Relaxed structures: amorphous Si53Mg33Y14 oxide

A learned potential made each cell by melting and quenching, and set its density. DFT then relaxed only the atoms.

A cell of the glass (Mg10O48Si16Y4), relaxed in r2SCAN:
78
Lattice="10.0496 0 0 0 10.0496 0 0 0 10.0496" pbc="T T T"
O 8.258 8.364 0.018
O 0.177 2.809 0.078
O 0.022 0.13 0.377
O 7.847 1.743 0.355
O 6.002 7.095 0.535
Si 1.387 3.727 0.593
O 0.708 7.484 0.644
Si 6.79 8.53 0.659
O 2.632 2.679 0.989
Mg 7.102 3.379 1.199
O 4.219 5.182 1.301
O 3.061 0.139 1.645
Si 4.969 6.545 1.66
O 3.851 7.725 1.862
O 0.903 4.396 1.962
O 8.086 4.808 2.069
Si 2.534 1.626 2.284
O 6.881 8.826 2.268
Si 3.127 8.892 2.728
O 5.942 3.335 2.801
O 1.086 1.512 2.989
Mg 4.071 4.128 3.023
O 5.853 6.21 3
Y 1.006 6.246 3.103
Si 7.373 5.611 3.23
O 1.653 8.468 3.223
O 3.574 2.199 3.364
Mg 0.016 3.263 3.432
O 8.325 6.939 3.534
Si 7.634 8.441 3.654
O 8.357 2.472 3.869
O 2.779 5.286 4.003
O 3.948 9.307 4.027
O 8.709 9.546 4.019
Si 6.87 3.055 4.089
Mg 0.541 9.927 4.29
O 7.202 4.67 4.632
Mg 4.482 1.055 4.684
O 0.186 4.929 4.69
O 6.608 8.343 4.93
O 6.206 1.906 5.014
Mg 8.048 0.944 5.235
Mg 2.999 8.601 5.693
O 9.964 1.121 5.782
O 0.979 8.472 5.816
Y 2.126 4.825 6.025
O 3.488 0.422 6.262
Y 8.764 4.877 6.524
O 3.483 6.791 6.492
Si 7.041 8.439 6.51
O 8.513 7.645 6.607
O 3.293 3.075 6.795
O 7.191 9.997 6.885
O 0.278 3.441 6.989
Si 0.088 7.792 6.964
Si 0.266 1.833 7.171
O 6.877 3.355 7.288
O 0.612 6.263 7.285
Si 3.181 1.567 7.374
O 5.853 7.745 7.376
Si 4.488 6.929 7.756
O 1.639 1.327 7.887
O 4.956 5.381 8.208
O 9.124 1.405 8.26
Si 6.439 4.517 8.35
O 7.675 5.507 8.344
O 0.282 8.539 8.405
Y 6.527 1.398 8.515
O 4.198 1.237 8.633
O 3.579 7.676 8.911
Mg 1.702 6.662 9.162
O 5.948 3.593 9.639
O 2.062 4.721 9.556
Mg 4.004 4.157 9.702
Mg 3.99 9.558 9.736
Si 9.349 1.488 9.888
O 5.933 9.655 9.942
Si 9.855 8.61 9.985

A cell of the glass (Mg10O48Si16Y4), relaxed in r2SCAN:
78
Lattice="10.0496 0 0 0 10.0496 0 0 0 10.0496" pbc="T T T"
O 0.385 1.954 0.166
Si 0.224 7.819 0.165
O 8.277 0.451 0.367
Si 1.483 3.336 0.516
Si 9.824 0.567 0.759
O 0.35 4.499 0.78
O 4.788 2.178 0.907
O 5.432 9.697 0.917
O 5.336 4.5 0.972
O 2.848 4.586 0.971
Si 4.37 8.512 1.272
Si 3.952 3.433 1.526
O 2.384 2.438 1.631
Mg 1.505 5.935 1.743
O 0.222 7.51 1.757
Mg 6.158 5.932 2.066
O 3.078 9.031 2.11
O 0.135 0.303 2.286
O 4.935 7.377 2.293
Mg 2.11 0.647 2.558
O 4.302 3.431 3.145
Y 8.941 8.604 3.204
O 7.595 6.738 3.288
O 2.26 6.229 3.729
Mg 3.556 7.764 3.678
O 6.511 4.599 3.802
O 6.492 1.92 3.922
Si 5.597 3.255 4.121
O 7.085 9.324 4.255
O 2.501 1.048 4.402
Si 6.983 6.001 4.591
O 0.389 8.421 4.605
Si 7.148 0.757 4.89
O 0.282 4.957 5.061
O 8.74 1.092 5.159
Si 1.71 5.745 5.161
O 3.921 8.973 5.199
O 5.633 6.593 5.272
Mg 2.576 2.746 5.508
O 5.037 3.318 5.623
Si 2.971 0.14 5.652
O 8.013 5.826 5.828
Mg 5.747 8.619 5.838
O 2.705 4.711 5.971
Si 0.642 8.351 6.172
O 6.351 0.59 6.282
O 8.526 3.376 6.295
Si 9.223 4.838 6.277
O 1.513 6.919 6.325
Si 9.321 1.947 6.429
O 0.858 2.209 6.444
Mg 4.749 5.082 6.484
O 1.743 9.529 6.587
O 3.466 1.303 6.708
O 9.418 8.499 7.098
Mg 5.293 2.013 7.236
O 9.873 5.154 7.715
O 4.043 6.38 7.76
O 5.957 8.283 7.847
O 8.908 1.266 7.855
O 5.244 3.905 8.229
Y 1.731 1.128 8.344
Y 2.085 5.417 8.259
Y 7.915 9.246 8.44
Si 5.057 7.222 8.683
O 6.118 1.202 8.923
O 2.022 3.297 8.988
O 3.503 0.567 9.365
Mg 7.855 2.103 9.365
O 6.162 6.18 9.358
Si 6.01 4.538 9.497
Mg 9.047 5.342 9.516
O 7.555 4.017 9.621
O 1.374 6.853 9.656
O 8.797 7.426 9.65
O 4.131 7.788 9.882
O 0.515 9.436 9.853
Si 4.931 0.888 10.005

A cell of the glass (Mg10O48Si16Y4), relaxed in r2SCAN:
78
Lattice="10.0496 0 0 0 10.0496 0 0 0 10.0496" pbc="T T T"
Si 1.224 1.387 0.255
O 3.294 4.512 0.342
O 8.715 5.738 0.419
Si 4.712 0.568 0.578
O 6.156 5.312 0.924
Si 2.478 5.883 0.892
O 5.872 9.443 0.931
O 3.329 9.999 1.049
O 3.488 7.076 1.277
O 5.243 1.854 1.432
Mg 4.958 3.782 1.406
O 8.268 1.615 1.502
O 1.163 1.268 1.852
Y 5.645 7.442 1.935
O 0.014 7.634 1.901
Mg 9.861 5.546 2.085
O 1.743 5.331 2.247
Y 1.943 9.058 2.289
Mg 6.808 0.443 2.367
O 7.643 8.615 2.499
O 4.619 4.771 3.089
Si 9.111 8.36 3.05
Y 9.667 1.795 3.317
O 4.991 8.675 3.508
O 9.997 9.629 3.508
O 9.664 4.169 3.621
O 7.579 1.186 4.056
O 6.611 6.154 4.145
O 2.701 7.508 4.127
Y 2.632 5.156 4.24
O 2.94 0.035 4.31
Si 5.637 4.821 4.338
O 8.983 7.266 4.296
O 4.967 1.65 4.432
O 6.654 3.577 4.439
O 2.343 2.701 4.463
Si 3.784 8.637 4.541
Si 3.398 1.541 4.883
Si 6.49 2.014 4.896
Si 7.846 6.539 5.172
Si 9.73 4.329 5.257
O 4.662 4.979 5.608
O 1.003 5.142 5.75
O 8.453 5.19 5.819
O 9.714 2.792 5.864
O 4.345 8.553 6.044
O 7.26 7.382 6.432
O 3.376 1.591 6.497
O 6.722 1.791 6.483
Mg 1.541 2.399 6.709
Mg 8.728 1.436 7.053
O 0.609 0.585 7.239
Mg 4.827 5.153 7.518
Si 3.946 8.1 7.541
Mg 5.007 1.812 7.554
O 3.453 6.566 7.638
Mg 1.516 6.028 7.786
O 1.942 4.004 7.982
Si 6.927 7.292 8.015
O 0.519 7.923 8
O 2.827 9.138 8.051
Si 1.191 9.388 8.132
O 5.475 8.062 8.254
O 4.502 3.495 8.439
O 6.76 5.7 8.453
O 8.063 1.041 8.885
O 7.893 8.065 9.012
O 5.084 0.692 9.052
Si 3.008 3.53 9.077
Mg 6.751 9.69 9.233
O 2.554 2.078 9.653
O 7.617 3.475 9.678
O 0.945 9.908 9.719
O 0.018 2.409 9.822
O 1.36 6.227 9.84
Mg 9.716 7.4 9.811
Si 7.362 5.052 9.946
Si 8.465 2.112 10.027

A cell of the glass (Mg10O48Si16Y4), relaxed in r2SCAN:
78
Lattice="10.0496 0 0 0 10.0496 0 0 0 10.0496" pbc="T T T"
O 5.594 5.923 0.022
Si 9.157 6.028 0.123
Y 5.887 0.872 0.225
O 1.166 0.235 0.291
Mg 6.66 4.147 0.325
O 3.791 0.476 0.436
Mg 9.802 1.59 0.499
O 5.942 8.596 0.461
O 7.896 6.938 0.631
O 3.019 6.874 0.734
O 0.31 6.207 1.176
Si 2.446 0.549 1.257
O 6.394 2.763 1.597
O 2.421 1.956 2.123
O 9.301 1.653 2.332
O 2.171 9.344 2.278
Mg 5.648 8.541 2.444
O 5.968 0.44 2.52
O 5.669 6.331 2.593
Mg 1.183 5.59 2.766
Si 6.065 1.978 2.939
O 2.905 4.486 2.886
Si 3.105 2.933 3.215
O 8.216 5.43 3.517
O 4.671 2.606 3.562
Si 6.885 6.259 3.64
O 7.27 7.922 3.631
O 1.922 7.143 3.685
O 4.148 8.376 3.67
Si 2.544 8.642 3.701
Si 8.826 1.526 3.804
Y 3.975 6.173 4.012
O 7.28 2.196 4.068
O 8.736 10.045 4.413
O 0.686 4.741 4.496
O 2.36 2.628 4.694
O 9.756 2.303 4.883
Si 7.936 8.729 4.877
O 6.1 5.811 5.038
O 2.096 9.536 4.971
Si 0.916 3.324 5.177
Mg 9.18 5.719 5.18
O 8.951 7.707 5.651
O 6.636 9.094 5.795
Mg 3.161 0.979 5.896
O 5.203 1.392 5.998
Y 6.783 3.42 6.025
O 3.75 6.904 6.083
Mg 0.717 9.453 6.478
O 8.293 4.801 6.633
Si 5.652 0.009 6.656
O 0.994 3.564 6.795
Mg 5.571 6.299 6.917
O 1.527 1.04 7.035
O 4.208 9.345 6.986
O 5.081 4.384 7.131
Si 3.363 7.935 7.242
O 8.124 2.163 7.314
Mg 8.6 7.68 7.606
O 9.051 9.627 7.578
O 1.866 8.259 7.72
Si 1.575 2.396 7.862
O 3.201 2.588 7.925
O 6.479 0.237 8.044
Mg 9.209 3.769 8.034
Si 8.089 0.761 8.121
O 6.828 7.255 8.228
Si 4.361 3.628 8.379
O 4.147 7.17 8.474
O 9.786 6.85 8.892
O 0.584 2.681 9.082
O 5.549 2.928 9.199
O 3.501 4.7 9.28
O 8.161 1.009 9.706
O 8.526 4.582 9.775
Si 3.981 6.162 9.759
Si 6.559 7.293 9.832
Y 1.339 8.024 10.015

A cell of the glass (Mg10O48Si16Y4), relaxed in r2SCAN:
78
Lattice="10.0496 0 0 0 10.0496 0 0 0 10.0496" pbc="T T T"
O 6.883 1.394 0.19
O 4.161 6.885 0.355
O 1.649 3.228 0.486
O 8.964 8.629 0.508
O 8.541 5.395 0.743
O 8.903 2.921 0.792
Mg 7.703 7.14 0.915
O 1.168 0.088 1.029
Mg 5.464 2.636 1.235
O 6.113 8.326 1.315
Mg 3.117 0.044 1.405
Si 9.855 9.497 1.606
Mg 7.023 0.075 1.669
O 3.556 1.884 1.741
Si 8.205 4.113 1.685
Si 4.748 7.562 1.705
Si 2.47 3.083 1.882
O 6.658 4.03 2.119
O 3.445 4.385 2.188
O 8.872 0.518 2.307
O 3.566 8.459 2.359
O 0.743 6.222 2.626
O 5.1 6.329 2.797
O 8.044 7.041 2.828
O 0.241 8.572 2.929
O 6.146 1.071 3.053
O 1.413 3.01 3.108
O 8.884 4.166 3.19
Si 9.599 7.09 3.279
Si 4.008 5.236 3.414
Mg 2.112 7.655 3.473
Y 9.684 1.883 3.922
Mg 0.69 4.752 3.893
Y 7.083 5.452 4.033
O 2.876 5.969 4.255
O 4.93 4.365 4.49
Si 6.347 1.154 4.639
O 9.523 6.595 4.81
O 7.667 2.062 5.077
O 0.687 0.569 5.2
O 5.001 1.844 5.297
O 6.503 9.703 5.333
O 1.99 8.231 5.421
O 0.18 3.602 5.559
Si 4.494 3.296 5.729
O 5.106 7.36 5.753
O 2.891 3.356 5.921
O 7.515 5.239 6.169
Mg 3.243 6.741 6.158
Si 1.289 9.509 6.16
Si 5.918 8.585 6.368
Mg 8.271 3.357 6.49
Si 1.47 3.925 6.54
Mg 0.232 6.93 6.557
O 1.592 5.537 6.65
O 5.309 3.764 7.031
O 2.411 0.174 7.206
O 7.227 7.894 7.203
O 0.198 8.82 7.166
Si 7.523 6.241 7.456
O 5.05 9.453 7.469
O 1.127 3.25 7.962
O 9.035 6.303 8.052
O 3.103 7.866 8.126
Si 3.57 9.44 8.106
O 3.858 5.505 8.191
O 8.175 3.162 8.393
Si 5.204 4.576 8.465
O 6.428 5.703 8.525
Mg 8.993 9.067 8.581
O 9.309 0.923 9.092
Y 1.479 1.457 9.217
Si 3.137 6.582 9.189
O 3.403 0.134 9.509
Y 0.174 4.766 9.466
Si 8.2 2.058 9.568
O 1.665 6.244 9.627
O 5.07 3.659 9.708

A cell of the glass (Mg10O48Si16Y4), relaxed in r2SCAN:
78
Lattice="10.0496 0 0 0 10.0496 0 0 0 10.0496" pbc="T T T"
Si 2.489 8.193 0.075
O 1.207 7.197 0.155
O 3.929 7.47 0.184
O 3.565 3.509 0.649
Y 5.976 0.266 0.823
O 9.439 1.947 1.135
O 0.773 4.823 1.135
Si 3.506 1.877 1.236
Si 7.037 6.757 1.279
O 2.453 9.004 1.527
O 6.272 8.158 1.673
O 2.068 2 1.921
O 8.491 6.851 1.975
O 4.763 1.519 2.166
Mg 2.39 4.196 2.174
O 6.156 5.634 2.158
Mg 4.396 7.418 2.184
O 7.709 0.388 2.449
Si 9.174 1.054 2.427
O 0.037 9.687 2.49
Mg 9.525 5.284 2.593
O 3.114 6.014 2.758
Si 1.52 9.142 2.836
Mg 8.157 8.575 3.025
Si 6.538 4.835 3.534
O 1.328 7.749 3.586
O 9.696 1.904 3.694
O 5.642 3.519 3.736
O 8.084 4.413 3.693
Mg 1.577 1.983 3.815
O 2.27 0.101 3.925
O 2.934 3.354 3.949
Si 2.05 6.319 3.939
O 4.42 8.615 3.854
O 0.847 5.238 4.017
Si 4.351 2.942 4.535
Si 3.771 9.884 4.631
O 4.415 1.322 4.837
O 6.17 5.908 4.753
O 8.254 8.246 4.893
Mg 8.789 3.03 4.954
O 2.77 6.324 5.403
Mg 4.288 7.491 5.6
O 4.439 3.707 5.982
O 3.652 9.305 6.141
O 0.346 3.362 6.201
Si 6.577 5.913 6.325
Si 8.895 7.779 6.262
O 8.566 1.688 6.418
O 0.416 7.36 6.379
Y 1.214 5.292 6.669
O 8.075 6.39 6.739
O 1.128 0.827 6.852
O 6.749 4.386 6.951
O 5.472 6.841 7.018
Si 0.012 1.982 7.062
Si 5.375 3.489 7.281
O 8.803 8.899 7.444
O 5.575 1.929 7.501
Mg 0.792 9.05 7.469
Y 7.177 0.36 7.603
Y 3.523 0.698 7.925
O 2.774 2.759 8.163
O 4.805 4.338 8.544
O 9.83 2.243 8.648
O 9.983 5.508 8.603
Mg 8.055 5.247 8.73
O 5.624 9.406 8.724
O 2.256 9.033 8.771
Mg 5.392 7.493 8.906
O 2.367 5.195 8.983
Si 3.35 3.879 9.119
O 7.591 1.142 9.57
O 6.938 6.53 9.742
Si 8.683 2.353 9.812
Si 0.978 5.639 9.82
O 7.984 3.763 9.883
O 3.848 0.929 10.03
